Relaxed point defects in CdHg5S4Te2 (C2)

Each is one defect in a periodic cell, named by the atoms that it adds and removes. Nearby atoms may have rearranged, and its site needn't be the most stable one. Unless it was free, the lattice is the bulk crystal's, which may come from another functional.

Hg in place of one Te atom (Cd4Hg21S16Te7, charge -2), relaxed in r2SCAN+rVV10:
48
Lattice="2.7285 6.112 -8.1326 2.7285 -6.112 -8.1326 -10.8821 0 -8.1206" pbc="T T T"
Hg -6.507 0.491 -20.478
Te -4.621 -1.359 -19.578
Hg -2.437 0.306 -19.064
S -7.457 -4.45 -18.235
S -0.593 -1.471 -18.165
Hg 1.6 -0.085 -17.852
Hg -5.621 2.83 -17.399
Hg -5.405 -3.192 -17.291
S -3.427 1.629 -16.853
Cd -1.42 -2.952 -16.285
Cd -1.427 3.073 -16.253
S 0.48 1.329 -15.858
S -6.148 4.779 -15.879
S -6.1 -1.22 -15.839
Hg -3.851 -0.068 -14.997
S -2.212 -1.755 -14.191
Hg -5.156 -4.89 -14.039
S -1.319 4.065 -13.965
Hg -0.284 -0.182 -13.872
Hg -6.812 3.49 -13.871
Hg -6.648 -2.722 -13.783
Te 2.185 -1.357 -13.056
Te -4.894 1.563 -12.924
Hg -9.247 0.593 -12.228
Hg -2.768 2.919 -11.795
Te -0.76 -4.3 -11.663
Hg -3.681 -3.629 -11.517
Te -7.54 -1.506 -11.463
Te -0.513 1.368 -11.477
Hg 1.497 3.311 -10.852
Hg 1.512 -2.766 -10.77
Hg -5.465 0.118 -10.501
S 3.317 1.522 -10.209
S -3.47 -1.459 -9.988
Hg -1.253 -0.359 -9.401
S 0.718 4.569 -8.787
S 0.754 -1.638 -8.605
S -6.099 1.603 -8.585
Cd 2.656 -6.085 -8.229
Cd 2.639 0.032 -8.202
S -2.147 1.515 -7.708
Hg -0.171 2.827 -6.904
Hg -0.336 -3.528 -6.805
S 2.009 -4.414 -6.395
S 2.11 1.718 -6.324
Hg -6.119 -0.71 -5.838
Hg -2.614 0.14 -5.579
Te -0.374 -1.412 -4.926

Hg in place of one Te atom (Cd4Hg21S16Te7, charge -4), loosely relaxed in r2SCAN+rVV10:
48
Lattice="2.7285 6.112 -8.1326 2.7285 -6.112 -8.1326 -10.8821 0 -8.1206" pbc="T T T"
Hg -1.778 0.116 -20.772
Hg -6.665 0.172 -20.46
Te -4.543 -1.38 -19.55
Hg -2.512 1.115 -18.469
S -7.441 1.475 -18.255
S -7.51 -4.639 -18.135
S -0.663 -1.58 -18.124
Hg 1.448 -0.243 -17.713
Hg -5.632 -3.007 -17.616
Hg -5.558 3.15 -17.637
S -3.569 1.906 -16.376
Cd 5.335 -0.047 -16.197
Cd -8.102 0.052 -16.231
S 0.648 1.455 -15.759
S -6.247 4.647 -15.721
S -6.194 -1.485 -15.616
Hg -4.045 -0.332 -15.049
S -1.942 -1.552 -14.454
Hg -6.198 -3.816 -13.833
Hg -0.192 0.138 -13.734
Hg -6.851 3.185 -13.723
Te -4.709 1.514 -12.912
Te 2.003 -1.476 -12.848
Hg -3.604 -3.114 -12.726
Hg -2.832 3.554 -12.253
Hg -9.265 0.263 -12.071
Te -7.349 -1.712 -11.775
Te -1.005 -4.307 -11.45
Te -0.791 1.59 -11.445
Hg 1.506 3.036 -10.76
Hg -5.241 -0.179 -10.711
Hg 1.361 -3.114 -10.591
S -3.306 -1.651 -10.04
Hg -1.339 -0.251 -9.361
S -6.069 1.605 -8.995
S 0.712 4.505 -8.749
S 0.784 -1.461 -8.649
Cd -4.02 2.928 -8.17
Cd -3.977 -3.024 -8.021
S -2.052 1.468 -7.481
Hg -6.756 0.295 -7.035
Hg -0.082 -3.279 -6.869
Hg -0.065 2.919 -6.81
S 2.038 -4.505 -6.239
S -4.572 -1.469 -6.178
S 2.054 1.584 -6.186
Hg -2.81 0.176 -5.328
Te -0.57 -1.422 -4.774

Hg in place of one Te atom (Cd4Hg21S16Te7, charge +1, atomic moments summing to 0.6 μB), loosely relaxed in r2SCAN+rVV10:
48
Lattice="2.7285 6.112 -8.1326 2.7285 -6.112 -8.1326 -10.8821 0 -8.1206" pbc="T T T"
Te -4.648 -1.394 -19.743
Hg -2.56 -0.12 -18.375
S -7.418 -4.584 -18.243
Hg -5.313 -3.233 -17.727
Hg -5.432 2.743 -17.578
Hg 1.504 -0.235 -17.526
S -3.365 1.549 -16.71
Cd -8.139 -0.082 -16.29
Cd -1.344 3.041 -16.213
S -6.184 4.53 -15.855
S -6.089 -1.578 -15.802
S 0.602 1.454 -15.736
Hg -4.159 -0.231 -14.834
S -2.077 -1.626 -14.331
Hg -7.179 -2.753 -13.9
Hg -6.995 3.135 -13.916
Hg -0.166 0.069 -13.723
Te 2.072 -1.485 -12.991
Te -4.802 1.627 -12.933
Hg -4.782 -4.485 -12.671
Hg -2.637 3.317 -12.344
Hg 4.079 0.318 -12.235
Hg -2.623 -2.621 -12.054
Hg -9.413 0.146 -12.145
Te -0.693 -4.568 -11.484
Te -7.31 -1.587 -11.442
Te -0.677 1.546 -11.442
Hg 1.54 -2.955 -10.712
Hg 1.498 3.192 -10.673
Hg -5.217 0.216 -10.605
S 3.356 1.48 -10.09
S -3.299 4.508 -10.103
S -3.4 -1.483 -9.966
Hg -1.218 -0.248 -9.358
S 0.775 -1.639 -8.665
S -6.107 1.552 -8.658
S 0.772 4.543 -8.644
Cd -10.85 -0.023 -8.202
Cd -4.064 2.99 -8.166
S -2.064 1.509 -7.619
Hg -0.115 -3.331 -6.824
Hg -0.017 2.77 -6.83
Hg -7.063 -0.046 -6.717
S 2.087 -4.601 -6.27
S -4.833 -1.451 -6.273
S 2.057 1.422 -6.211
Hg -2.886 0.096 -5.67
Te -0.677 -1.476 -4.834

Hg in place of one Te atom (Cd4Hg21S16Te7, charge -1, atomic moments summing to 0.6 μB), loosely relaxed in r2SCAN+rVV10:
48
Lattice="2.7285 6.112 -8.1326 2.7285 -6.112 -8.1326 -10.8821 0 -8.1206" pbc="T T T"
Hg -6.64 0.304 -20.399
Te -4.477 -1.286 -19.63
Hg -2.308 0.34 -18.645
S -7.393 -4.517 -18.25
S -0.541 -1.522 -18.126
Hg 1.661 -0.205 -17.746
Hg -5.313 -3.158 -17.647
Hg -5.378 2.745 -17.544
S -3.398 1.531 -16.603
Cd -1.327 -3.044 -16.243
Cd -1.43 3.096 -16.06
S -6.121 -1.401 -15.872
S -6.152 4.592 -15.869
S 0.525 1.43 -15.837
Hg -3.958 -0.402 -14.866
S -8.769 1.601 -14.352
S -2.082 -1.847 -14.146
Hg -7.057 -2.806 -14.004
Hg -0.291 -0.085 -13.922
Hg -6.873 3.296 -13.818
Hg -5.178 -4.635 -13.24
Te 2.118 -1.399 -13.005
Te -4.761 1.567 -13.021
Hg -9.383 0.292 -12.215
Hg -2.732 3.271 -12.096
Te -0.6 1.513 -11.588
Te -0.631 -4.366 -11.513
Te -7.421 -1.583 -11.513
Hg -3.378 -3.64 -11.206
Hg 1.526 3.211 -10.759
Hg 1.615 -2.81 -10.67
Hg -5.257 0.082 -10.75
S 3.395 1.522 -10.163
S -3.411 -1.446 -9.835
Hg -1.193 -0.227 -9.501
S -6.024 1.588 -8.821
S 0.822 4.526 -8.69
S 0.771 -1.551 -8.619
Cd -10.841 0.022 -8.216
Cd 2.706 0.062 -8.185
S -2.053 1.516 -7.669
Hg -6.789 -0.119 -6.99
Hg -0.25 -3.365 -6.86
Hg -0.072 2.811 -6.826
S 1.974 -4.54 -6.347
S -4.782 -1.463 -6.051
Hg -2.859 0.186 -5.636
Te -0.632 -1.409 -4.894

Hg in place of one Te atom (Cd4Hg21S16Te7, charge -3, atomic moments summing to 0.6 μB), loosely relaxed in r2SCAN+rVV10:
48
Lattice="2.7285 6.112 -8.1326 2.7285 -6.112 -8.1326 -10.8821 0 -8.1206" pbc="T T T"
Hg -6.559 0.134 -20.339
Hg -2.061 0.366 -19.841
Te -4.508 -1.475 -19.385
S -0.641 -1.531 -18.177
Hg 1.474 -0.194 -17.697
Hg -5.38 -3.331 -17.388
Hg -5.378 2.576 -17.392
S -3.161 1.485 -17.199
Cd -1.348 3.025 -16.294
Cd -8.144 6.017 -16.147
S -5.99 -1.162 -15.892
S -6.194 4.394 -15.75
S 0.64 1.467 -15.748
Hg -3.627 -0.004 -15.227
Hg -5.832 -4.54 -14.375
S -8.726 -4.556 -14.253
S -1.998 -1.644 -14.261
S -1.861 4.378 -14.197
Hg -0.118 -0.008 -13.8
Hg -6.918 3.248 -13.592
Hg -6.311 -1.95 -13.535
Te -4.742 1.459 -12.972
Te 2.124 -1.513 -12.872
Hg -3.827 -3.096 -12.489
Hg -2.724 3.124 -11.993
Te -1.035 -4.318 -11.507
Te -0.544 1.457 -11.425
Te -7.556 -1.371 -11.201
Hg 1.55 3.247 -10.705
Hg 1.32 -3.026 -10.635
Hg -5.15 0.158 -10.473
S 3.369 1.498 -10.156
S -3.342 -1.58 -10.046
S 3.321 -4.561 -9.939
Hg -1.294 -0.314 -9.355
S 0.72 4.561 -8.676
S 0.758 -1.583 -8.566
S -6.002 1.493 -8.514
Cd 2.679 0.036 -8.164
Cd -4.049 3.077 -8.143
S -2.094 1.476 -7.566
Hg -0.095 2.82 -6.836
Hg -0.024 -3.468 -6.747
Hg -6.713 -0.411 -6.372
S 2.057 1.563 -6.19
Hg -2.911 0.195 -5.456
Te -0.646 -1.414 -4.864
Hg 1.341 0.414 -3.998

Cd in place of one S atom (Cd5Hg20S15Te8, charge +2), loosely relaxed in r2SCAN+rVV10:
48
Lattice="2.7285 6.112 -8.1326 2.7285 -6.112 -8.1326 -10.8821 0 -8.1206" pbc="T T T"
Cd -6.108 1.52 -22.3
Te -4.632 -1.488 -19.606
Hg -2.473 0.194 -18.739
S -7.454 -4.508 -18.235
S -0.681 -1.551 -18.192
S -7.541 1.546 -18.03
Hg -5.27 -3.34 -17.601
Hg 1.44 -0.308 -17.601
Hg -5.334 2.714 -17.532
S -3.326 1.47 -16.753
Cd -1.384 3.043 -16.277
Cd -8.179 -0.082 -16.145
S -6.138 -1.574 -15.815
S 0.584 1.456 -15.807
S -6.143 4.551 -15.781
Hg -4.11 -0.28 -14.949
S -2 -1.547 -14.346
Hg -6.95 3.183 -13.808
Hg -0.254 0.235 -13.742
Hg -6.557 -2.653 -13.618
Te 1.978 -1.431 -13.054
Te -4.696 -4.575 -12.966
Te -4.778 1.574 -12.987
Hg -2.654 -2.764 -12.199
Hg -9.492 0.289 -12.214
Hg -2.744 3.352 -12.218
Hg 3.911 -0.087 -11.691
Te -0.652 -4.56 -11.431
Te -7.494 -1.478 -11.351
Te -0.714 1.579 -11.407
Hg 1.493 -2.915 -10.752
Hg -5.226 0.158 -10.669
Hg 1.456 3.146 -10.653
S -3.415 -1.561 -10.077
Hg -1.318 -0.288 -9.425
S 0.757 -1.587 -8.693
S -6.019 1.486 -8.653
S 0.734 4.551 -8.63
Cd -4.045 3.019 -8.127
S -2.069 1.48 -7.623
Hg -0.393 -3.077 -6.963
Hg -6.838 -0.264 -6.903
Hg -0.055 2.749 -6.828
S -4.747 -1.541 -6.212
S 2.057 1.53 -6.191
Hg -2.917 0.157 -5.638
Te -0.696 -1.458 -4.775
Cd 0.089 -0.188 -0.366

Cd in place of one S atom (Cd5Hg20S15Te8, charge +4), relaxed in r2SCAN+rVV10:
48
Lattice="2.7285 6.112 -8.1326 2.7285 -6.112 -8.1326 -10.8821 0 -8.1206" pbc="T T T"
Cd -3.941 -0.141 -21.719
Te -4.606 -1.672 -19.491
Hg -6.877 -0.19 -19.539
Hg -2.431 0.238 -18.675
S -0.646 -1.466 -18.113
Hg 1.58 -0.247 -17.615
Hg -5.494 2.537 -17.58
Hg -5.658 -3.617 -17.292
S -3.413 1.513 -16.755
S 0.499 1.482 -15.926
S -6.179 -1.572 -15.739
S -6.115 4.74 -15.704
Hg -4.058 -0.351 -15.061
S -1.964 -1.52 -14.322
Hg -6.917 2.771 -13.957
Hg -0.253 0.408 -13.812
Hg -6.505 -2.403 -13.424
Te 2.048 -1.192 -13.114
Te -4.646 1.583 -13.061
Te -4.628 -4.485 -12.946
Hg -9.432 0.411 -12.155
Hg -2.56 -2.352 -12.052
Hg -2.797 3.532 -12.125
Te -0.852 -4.563 -11.574
Te -0.929 1.51 -11.432
Te -7.555 -1.419 -11.155
Hg 1.173 -2.773 -11.072
Hg -5.29 0.246 -10.772
Hg 1.208 3.055 -10.757
S 3.157 -4.447 -10.184
S -3.45 -1.39 -9.974
S 3.174 1.536 -9.841
Hg -1.193 -0.246 -9.257
S -6.093 1.673 -8.77
S 0.764 -1.705 -8.748
S 0.72 4.477 -8.668
Cd -4.188 -3.049 -8.214
Cd -4.028 3.06 -8.099
Cd 2.61 -0.151 -7.986
S -2.125 1.465 -7.573
Hg -0.601 -2.991 -7.037
Hg -6.313 -0.076 -7.034
Hg -0.239 2.863 -6.754
S -4.643 -1.602 -6.153
S 1.878 1.518 -6.233
Hg -2.646 0.006 -5.545
Te -0.507 -1.57 -4.733
Cd 0.107 -0.394 -0.708

Cd in place of one S atom (Cd5Hg20S15Te8, charge -2), loosely relaxed in r2SCAN+rVV10:
48
Lattice="2.7285 6.112 -8.1326 2.7285 -6.112 -8.1326 -10.8821 0 -8.1206" pbc="T T T"
Cd -4.817 0.874 -22.049
Te -5.103 -1.307 -19.545
Hg -2.698 -0.096 -18.828
Hg -5.256 -3.423 -17.741
Hg 1.242 -0.104 -17.495
Hg -5.477 2.557 -17.351
S -3.313 1.433 -16.81
Cd -1.383 3.016 -16.224
S -6.117 -1.586 -15.807
S -6.221 4.542 -15.774
S 0.556 1.53 -15.647
Hg -4.088 -0.228 -14.926
S -2.062 -1.624 -14.258
S -2.115 4.566 -14.316
Hg -0.08 -0.047 -13.777
Hg -6.62 -2.503 -13.568
Hg -7.089 3.331 -13.639
Te 2.288 -1.324 -12.932
Te -4.895 1.591 -12.943
Te -4.597 -4.503 -12.824
Hg 3.824 1.553 -12.427
Hg -2.689 3.182 -12.208
Hg -2.463 -2.871 -11.967
Te -0.641 1.478 -11.461
Te -0.393 -4.617 -11.403
Te -7.608 -1.499 -11.252
Hg 1.409 3.426 -10.813
Hg -5.267 -0.007 -10.673
Hg 1.617 -2.65 -10.642
S -10.177 1.523 -10.189
S -3.441 4.493 -10.082
S -3.336 -1.512 -9.962
S 3.162 1.628 -9.817
Hg -1.144 -0.205 -9.286
S -6.026 1.462 -8.658
S 0.587 4.509 -8.731
S 0.722 -1.676 -8.487
Cd 2.664 -0.105 -8.068
Cd -4.07 3.015 -8.09
S -2.11 1.502 -7.527
Hg 0.677 -4.38 -7.217
Hg -6.956 -0.217 -6.839
Hg -0.104 2.854 -6.747
S 2.045 1.531 -6.191
Hg -2.777 -0.068 -5.564
Te -0.609 -1.749 -5.149
Hg 1.115 0.206 -4.205
Cd -0.136 -0.009 -0.219

Cd in place of one S atom (Cd5Hg20S15Te8, charge -4), loosely relaxed in r2SCAN+rVV10:
48
Lattice="2.7285 6.112 -8.1326 2.7285 -6.112 -8.1326 -10.8821 0 -8.1206" pbc="T T T"
Cd -4.917 0.731 -21.885
Te -5.063 -1.358 -19.577
Hg -2.647 -0.061 -18.921
S -7.567 1.654 -17.988
Hg -5.383 2.849 -17.631
Hg -5.431 -3.133 -17.426
Hg 1.282 -0.227 -17.4
S -3.237 1.578 -16.949
Cd -1.382 -3.05 -16.214
Cd -8.069 -0.019 -16.192
S -6.041 4.471 -15.722
S -6 -1.411 -15.602
S 0.489 1.463 -15.616
Hg -3.954 -0.052 -15.129
Hg -8.284 -2.708 -14.46
S -2.056 -1.576 -14.253
S -8.783 1.48 -14.216
Hg 0.025 -0.17 -13.713
Hg -6.964 3.247 -13.622
Te -4.978 -4.378 -12.925
Te -4.787 1.55 -12.912
Te 2.263 -1.531 -12.788
Hg 3.46 1.384 -12.657
Hg -2.688 3.276 -12.314
Hg -9.433 0.035 -12.098
Hg -2.814 -2.811 -12.029
Te -7.263 -1.689 -11.628
Te -0.584 1.6 -11.578
Te -0.703 -4.547 -11.333
Hg 1.569 3.388 -10.771
Hg 1.534 -2.948 -10.467
Hg -5.501 0.128 -10.541
S -10.124 1.434 -10.056
S -3.445 4.493 -10.099
S -3.386 -1.384 -9.974
Hg -1.231 -0.041 -9.448
S 0.616 4.415 -8.688
S 0.703 -1.388 -8.624
S -6.113 1.582 -8.579
Cd 2.708 5.942 -8.173
Cd -4.046 -3.017 -8.114
Hg 0.603 -4.43 -7.564
S -2.136 1.557 -7.549
Hg -6.888 -0.145 -6.667
Hg -0.024 2.746 -6.712
S -4.72 -1.429 -6.208
Hg -2.667 0.132 -5.444
Te -0.55 -1.64 -5.103

Cd in place of one S atom (Cd5Hg20S15Te8, charge +1, atomic moments summing to 0.6 μB), loosely relaxed in r2SCAN+rVV10:
48
Lattice="2.7285 6.112 -8.1326 2.7285 -6.112 -8.1326 -10.8821 0 -8.1206" pbc="T T T"
Cd -5.947 1.283 -22.256
Te -4.636 -1.426 -19.63
Hg -2.443 0.21 -18.685
S -7.468 -4.437 -18.255
S -0.683 -1.579 -18.216
Hg -5.37 2.785 -17.653
Hg -5.293 -3.267 -17.589
Hg 1.394 -0.264 -17.564
S -3.405 1.507 -16.759
S 0.424 1.471 -15.868
S -6.144 -1.534 -15.788
S -6.14 4.587 -15.798
Hg -4.114 -0.269 -14.928
S -2.006 -1.54 -14.318
Hg -7.009 3.219 -13.851
Hg -6.675 -2.966 -13.753
Hg -0.291 0.308 -13.766
Te 1.969 -1.384 -13.071
Te -4.814 1.616 -13.001
Te -4.579 -4.56 -12.897
Hg -2.718 3.313 -12.244
Hg -2.555 -2.747 -12.121
Hg -9.527 0.214 -12.136
Hg 3.858 -0.061 -11.588
Te -7.406 -1.486 -11.479
Te -0.573 -4.584 -11.434
Te -0.717 1.55 -11.369
Hg 1.384 3.299 -10.781
Hg 1.435 -2.77 -10.713
Hg -5.23 0.205 -10.672
S -3.399 -1.485 -10.07
S 3.267 1.634 -9.894
Hg -1.255 -0.321 -9.314
S -6.048 1.516 -8.653
S 0.748 -1.634 -8.571
S 0.728 4.574 -8.638
Cd -4.194 -3.011 -8.195
Cd -4.069 3.046 -8.114
Cd 2.685 -0.062 -8.032
S -2.076 1.529 -7.617
Hg -0.094 -3.66 -6.854
Hg -6.849 -0.225 -6.868
Hg -0.033 2.754 -6.809
S -4.749 -1.518 -6.213
S 2.042 1.512 -6.141
Hg -2.846 0.111 -5.638
Te -0.634 -1.523 -4.954
Cd 0.093 -0.165 -0.437

Cd in place of one S atom (Cd5Hg20S15Te8, charge -1, atomic moments summing to 0.6 μB), relaxed in r2SCAN+rVV10:
48
Lattice="2.7285 6.112 -8.1326 2.7285 -6.112 -8.1326 -10.8821 0 -8.1206" pbc="T T T"
Hg -6.638 1.496 -20.15
Te -5.13 -1.44 -19.494
Hg -2.712 -0.242 -18.907
Hg -5.283 -3.615 -17.748
Hg 1.231 -0.063 -17.46
Hg -5.516 2.494 -17.084
S -3.283 1.429 -16.893
Cd -1.336 2.982 -16.257
S -6.093 -1.543 -15.847
S -6.222 4.622 -15.685
S 0.667 1.566 -15.621
Hg -3.973 -0.128 -14.961
S -2.03 -1.622 -14.295
S -2.066 4.485 -14.314
Cd -7.583 -4.966 -14.001
Hg -0.025 -0.087 -13.787
Hg -7.158 3.3 -13.664
Hg -6.716 -1.908 -13.555
Te 2.374 -1.274 -12.986
Te -4.892 -4.516 -12.887
Te -4.909 1.58 -12.948
Hg -2.666 3.099 -12.189
Hg -2.591 -2.945 -12.101
Te -0.49 -4.64 -11.478
Te -0.58 1.441 -11.471
Te -7.638 -1.5 -11.111
Hg 1.31 3.552 -10.855
Hg 1.53 -2.65 -10.78
Hg -5.262 0.007 -10.658
S -3.4 4.497 -10.097
S -3.352 -1.576 -10.043
S 3.104 1.748 -9.722
Hg -1.232 -0.235 -9.33
S 0.565 4.534 -8.712
S 0.701 -1.701 -8.589
S -6.005 1.424 -8.62
Cd 2.632 -0.142 -8.133
Cd -4.058 3.014 -8.125
S -2.108 1.463 -7.552
Hg 0.761 -4.252 -7.204
Hg -6.83 -0.226 -6.72
Hg -0.131 2.805 -6.713
S 2.02 1.461 -6.198
Hg -2.729 -0.13 -5.595
Te -0.523 -1.837 -5.188
Hg 1.114 0.168 -4.17
S 0.602 1.508 -2.074
Cd -0.15 -0.062 -0.223

Cd in place of one S atom (Cd5Hg20S15Te8, charge -3, atomic moments summing to 0.6 μB), loosely relaxed in r2SCAN+rVV10:
48
Lattice="2.7285 6.112 -8.1326 2.7285 -6.112 -8.1326 -10.8821 0 -8.1206" pbc="T T T"
Cd -4.959 0.63 -21.799
Te -5.038 -1.347 -19.549
Hg -2.648 -0.031 -18.797
S -0.701 -1.599 -18.175
Hg -5.335 -3.376 -17.548
Hg -5.401 2.828 -17.529
Hg 1.291 -0.163 -17.366
S -3.314 1.518 -16.813
Cd -1.359 -3.079 -16.202
Cd -1.338 3 -16.224
S -6.005 -1.295 -15.985
S -6.13 4.591 -15.698
S 0.585 1.522 -15.578
Hg -4.021 -0.158 -14.909
Hg -7.474 -2.877 -14.473
S -2.046 -1.618 -14.225
S -8.803 1.493 -14.233
Hg -0.046 -0.075 -13.709
Hg -7.009 3.263 -13.629
Te -4.856 -4.427 -12.851
Te -4.813 1.597 -12.875
Te 2.255 -1.442 -12.842
Hg 3.486 1.517 -12.638
Hg -9.441 0.002 -12.171
Hg -2.646 3.245 -12.177
Hg -2.672 -2.91 -11.998
Te -7.291 -1.687 -11.581
Te -0.597 1.522 -11.438
Te -0.564 -4.606 -11.349
Hg 1.481 3.46 -10.767
Hg 1.549 -2.811 -10.569
Hg -5.391 0.047 -10.588
S -10.14 1.46 -10.171
S -3.367 -1.488 -9.953
S 3.269 1.722 -9.891
Hg -1.209 -0.219 -9.337
S 0.602 4.451 -8.656
S -6.047 1.484 -8.573
S 0.745 -1.549 -8.502
Cd 2.672 6.009 -8.312
Cd 2.69 0.052 -8.136
S -2.114 1.523 -7.541
Hg 0.786 -4.331 -7.448
Hg -0.068 2.765 -6.671
Hg -6.841 -0.191 -6.6
S -4.73 -1.538 -6.157
Hg -2.701 0.043 -5.511
Te -0.577 -1.665 -5.095

Cd in place of one Te atom (Cd5Hg20S16Te7, charge +2), relaxed in r2SCAN+rVV10:
48
Lattice="2.7285 6.112 -8.1326 2.7285 -6.112 -8.1326 -10.8821 0 -8.1206" pbc="T T T"
Te -4.755 -1.42 -19.652
Hg -2.626 -0.134 -18.46
S -7.46 -4.597 -18.23
Hg -5.376 -3.29 -17.642
Hg -5.412 2.754 -17.572
Hg 1.48 -0.244 -17.477
S -3.332 1.543 -16.763
Cd -1.316 3.028 -16.234
S -6.124 -1.585 -15.766
S -6.198 4.573 -15.753
S 0.629 1.481 -15.72
Hg -4.176 -0.217 -14.904
S -2.062 -1.56 -14.366
Hg -7.168 -2.745 -13.821
Hg -6.968 3.142 -13.774
Hg -0.145 0.115 -13.715
Te 2.055 -1.495 -12.985
Cd -4.78 -4.588 -12.93
Te -4.761 1.622 -12.94
Hg 4.011 0.341 -12.202
Hg -2.65 3.32 -12.225
Hg -2.496 -2.59 -12.128
Te -0.699 -4.572 -11.44
Te -7.421 -1.514 -11.411
Te -0.652 1.558 -11.419
Hg 1.538 -2.928 -10.687
Hg -5.253 0.16 -10.659
Hg 1.513 3.211 -10.638
S -3.337 4.544 -10.059
S -3.422 -1.537 -10.044
S 3.365 1.513 -10.044
Hg -1.248 -0.286 -9.408
S 0.751 -1.618 -8.657
S -6.089 1.538 -8.639
S 0.767 4.563 -8.628
Cd 2.722 -0.079 -8.152
Cd -4.036 2.99 -8.126
S -2.054 1.491 -7.647
Hg -6.788 -0.421 -7.134
Hg -0.087 -3.309 -6.825
Hg -0.03 2.779 -6.848
S 2.077 -4.588 -6.213
S -4.738 -1.481 -6.203
S 2.074 1.483 -6.232
Hg -2.819 0.184 -5.634
Te -0.695 -1.486 -4.82
Hg 1.368 0.247 -4.102
Cd -0.005 0.015 -0.043

Cd in place of one Te atom (Cd5Hg20S16Te7, charge +4), loosely relaxed in r2SCAN+rVV10:
48
Lattice="2.7285 6.112 -8.1326 2.7285 -6.112 -8.1326 -10.8821 0 -8.1206" pbc="T T T"
Hg -6.782 0.159 -20.307
Te -4.445 -1.212 -19.603
Hg -6.037 -2.788 -18.118
Hg -2.114 -0.083 -17.823
Hg -5.925 2.975 -17.522
Hg 1.64 -0.45 -17.206
S -3.411 1.678 -16.883
Cd -1.305 2.992 -16.227
S 0.611 1.387 -15.719
S -6.21 -1.547 -15.626
S -6.136 4.567 -15.572
Cd -4.135 -2.826 -15.344
Hg -3.589 0.41 -14.676
S -2.079 -1.672 -14.43
S 4.618 1.39 -14.37
Hg -7.496 -2.834 -13.898
Hg -7.423 3.267 -13.668
Hg 0.247 0.364 -13.475
Te 1.996 -1.623 -12.766
Te -5.008 1.757 -12.834
Hg -2.794 3.401 -12.462
Hg -2.368 -2.325 -12.076
Hg -9.322 0.109 -12.085
Te -1.205 -4.806 -11.414
Te -7.33 -1.688 -11.386
Te -0.974 1.499 -11.34
Hg -5.024 -0.142 -10.919
Hg 1.006 -3.342 -10.764
Hg 1.257 2.966 -10.717
S 3.253 -4.62 -10.189
S 3.246 1.379 -10.098
S -3.184 4.367 -10.006
S -3.228 -1.512 -9.905
Hg -1.001 -0.283 -9.106
S -6.231 1.487 -8.786
S 0.876 -1.783 -8.691
S 0.988 4.472 -8.65
Cd -3.949 2.526 -8.426
Cd 2.633 -0.027 -8.114
Cd -10.718 0.051 -8.142
S -1.944 1.426 -7.483
Hg -6.584 -0.565 -7.332
Hg -0.196 -3.255 -6.843
Hg -0.032 2.978 -6.816
S -4.573 -1.461 -6.242
S 1.94 1.422 -6.159
Hg -2.561 0.217 -5.369
Te -0.602 -1.584 -4.696

Cd in place of one Te atom (Cd5Hg20S16Te7, charge -2), loosely relaxed in r2SCAN+rVV10:
48
Lattice="2.7285 6.112 -8.1326 2.7285 -6.112 -8.1326 -10.8821 0 -8.1206" pbc="T T T"
Cd -2.999 0.833 -20.798
Hg -6.645 0.372 -20.503
Te -4.52 -1.305 -19.686
S -7.452 -4.436 -18.203
Hg -2.158 0.209 -18.11
Hg 1.715 -0.109 -17.771
Hg -5.486 2.957 -17.58
Hg -5.339 -3.242 -17.404
S -3.478 1.631 -16.565
Cd -1.277 -3.027 -16.237
S -6.087 -1.345 -15.858
S 0.419 1.324 -15.837
S -6.044 4.756 -15.85
Hg -4.006 -0.277 -14.72
S -8.775 1.63 -14.376
S -2.146 -1.844 -14.181
Hg -6.502 -3.145 -14.053
Hg -6.846 3.34 -13.978
Hg -0.368 -0.1 -13.803
Te 2.092 -1.391 -13.045
Te -4.899 1.561 -12.843
Hg -2.779 3.285 -12.36
Hg -9.284 0.429 -12.121
Te -7.445 -1.591 -11.657
Te -0.651 -4.317 -11.571
Hg -3.519 -3.966 -11.61
Te -0.66 1.563 -11.549
Hg 1.561 3.192 -10.812
Hg 1.589 -2.694 -10.654
Hg -5.358 -0.146 -10.554
S 3.404 1.485 -10.171
S -3.352 -1.618 -10.104
S -3.179 4.516 -10.039
Hg -1.314 -0.225 -9.505
S -5.962 1.622 -8.82
S 0.805 4.5 -8.741
S 0.694 -1.517 -8.608
Cd 2.678 0.033 -8.172
Cd -4.114 -2.987 -8.103
S -2.085 1.466 -7.612
Hg -0.34 -3.49 -6.889
Hg -0.092 2.792 -6.869
Hg -6.607 0.473 -6.452
S 1.926 -4.484 -6.419
S -4.658 -1.488 -6.189
Hg -2.75 0.04 -5.511
Te -0.469 -1.447 -4.914
Cd 0.017 -0.017 -0.057

Cd in place of one Te atom (Cd5Hg20S16Te7, charge -4), loosely relaxed in r2SCAN+rVV10:
48
Lattice="2.7285 6.112 -8.1326 2.7285 -6.112 -8.1326 -10.8821 0 -8.1206" pbc="T T T"
Hg -6.735 0.175 -20.364
Te -4.614 -1.411 -19.541
Hg -2.657 0.918 -19.368
S -0.716 -1.318 -18.322
S -7.417 1.554 -18.262
S -7.391 -4.655 -18.073
Hg 1.492 -0.236 -17.776
Hg -5.461 -3.023 -17.471
Hg -5.302 3.045 -17.455
S -3.407 1.519 -16.75
Cd -8.112 0.096 -16.303
Cd -1.364 2.921 -16.189
S 0.72 1.489 -15.842
S -6.379 4.477 -15.695
S -6.252 -1.431 -15.604
Hg -4.071 -0.284 -15.053
Cd -3.661 -3.977 -14.368
S -1.983 -1.619 -14.417
Hg -0.207 0.121 -13.896
Hg -6.365 -3.788 -13.81
Hg -4.597 5.665 -13.76
Hg -6.982 3.064 -13.655
Te 1.987 -1.477 -12.903
Te -4.714 1.508 -12.901
Hg -2.764 3.493 -12.23
Hg -9.381 0.097 -12.02
Hg -3.455 -3.206 -11.785
Te -7.339 -1.696 -11.671
Te -0.706 -4.366 -11.506
Te -0.732 1.541 -11.532
Hg 1.521 3.062 -10.777
Hg 1.598 -3.078 -10.596
Hg -5.431 0.063 -10.582
S -3.432 -1.454 -9.837
Hg -1.227 -0.307 -9.486
S 0.682 4.481 -8.771
S 0.817 -1.513 -8.668
S -5.998 1.732 -8.73
Cd -3.901 3.198 -8.35
Cd 2.598 6.029 -8.091
S -2.039 1.554 -7.688
Hg -0.084 -3.213 -6.778
Hg -0.032 2.86 -6.801
S 1.965 -4.586 -6.228
S -4.623 -1.565 -6.236
S 1.98 1.448 -6.15
Hg -2.999 0.267 -5.683
Te -0.744 -1.354 -4.814
